Computed properties of Ga2AlSbTe3 (Cm)

This crystal was built from Ga2AlAsTe3 (Cm; itself a constructed crystal) by replacing As by Sb.

How was it computed?
r2SCAN: meta-GGA DFT (our DFT code), gave the structure
HSE06: hybrid DFT (our DFT code), relaxed for itself
PBEsol: plane-wave DFT (our DFT code), relaxed for itself
PET-OMAD-S: machine-learned potential, relaxed for itself

Computing times, on virtual CPUs of a shared AMD EPYC server
Method | k-points | One run
r2SCAN (our DFT code) | 7×7×4 | 91 s on 1 CPU
PBEsol (our DFT code) | 7×7×4 | 58 s on 1 CPU
r2SCAN+SOC (our DFT code) | 7×7×4 | 2.5 min on 2 CPUs
PBEsol0 (VASP) | 4×4×2 | not given
HSE06 (our DFT code) | 4×4×2 | 2.2 min on 1 CPU
PET-OMAD-S | n/a | under 1 s on 1 CPU
One run is the wall time to compute the 7-atom cell from scratch, at fixed geometry with those k-points, plus any analysis of its bands, orbitals and charges, which differs between methods. Semilocal runs correct the energies, forces and stresses of HSE06 (our DFT code) for a coarse k-mesh, and a single run's time leaves them out.

Spin-orbit coupling is left out of the properties listed below, though the crystal holds Sb and Te. The HSE06 k-mesh is coarse, which can put its gap about 0.05 eV off.

Where are the atoms?
Monoclinic, Cm (No. 8), with a = 14.181 Å, b = 4.242 Å, c = 7.405 Å, β = 99.0°
Al 2a (0.4938, 0, 0.519)
Ga 2a (0.9978, 0, 0.012), 2a (0.2619, 0, 0.761)
Sb 2a (0.0705, 0, 0.705)
Te 2a (0.3115, 0, 0.444), 2a (0.5707, 0, 0.210), 2a (0.8103, 0, 0.983)

Al has 2 Sb at 2.67 and 2 Te at 2.56 to 2.69 Å; Ga has 1 Sb at 2.64 to 2.68 and 3 Te at 2.55 to 2.71 Å.

What does the calculation predict?
Property | r2SCAN | HSE06 | PBEsol | PET-OMAD-S
Band gap (eV) | 0.40 | 0.80 | 0.13 | n/a
Formation energy (eV/atom) | −0.378 | −0.397 | −0.238 | −0.241
Volume per atom (Å³) | 31.43 | 31.42 | 30.32 | 30.31
Bulk modulus (GPa) | n/a | n/a | 32 | 29
Harmonic-mean electron mass (m_e) | 0.212 | 0.212 | n/a | n/a
Harmonic-mean hole mass (m_e) | 0.59 | 0.57 | n/a | n/a

In r2SCAN the gap is nearly direct; the valence edge is mainly Te p. The hybrid PBEsol0 in the program VASP disagrees on the band gap, giving 1.38 eV.

What is known of its stability?
At 0 K, r2SCAN finds no imaginary vibration at the zone centre.